Relaxed surfaces of Y2O2Se (P-3m1)

Miller indices refer to the conventional cell with roughly a = 3.8 Å, c = 6.8 Å. A slab's termination, or an adsorbate's site, needn't be the most stable one. Unless it was free, the lattice is the bulk crystal's, which may come from another functional.

A (01-11) slab (10 O, 5 Se and 10 Y atoms), relaxed in r2SCAN:
25
Lattice="3.8325 0 0 -1.9163 7.5702 0 0 0 28.9749" pbc="T T F"
O 1.916 4.229 7.847
Se 0 0.022 8.282
Y 0 5.201 8.412
Y 1.916 2.248 8.778
O 0 3.199 9.511
O 0 5.764 10.605
Y 1.916 6.761 11.319
Se 1.916 1.437 11.531
Y 0 3.732 11.668
O 1.916 4.732 12.372
O 1.916 7.217 13.6
Y 1.916 0.626 14.363
Se 0 2.91 14.487
Y 1.916 5.195 14.612
O 0 6.174 15.375
O 1.916 1.089 16.603
Y 0 2.089 17.307
Se 1.916 4.383 17.444
Y 0 6.63 17.656
O 0 0.057 18.37
O 0 2.622 19.463
Y 1.916 3.573 20.197
Y 0 0.62 20.563
Se 0 5.799 20.693
O 1.916 1.591 21.128
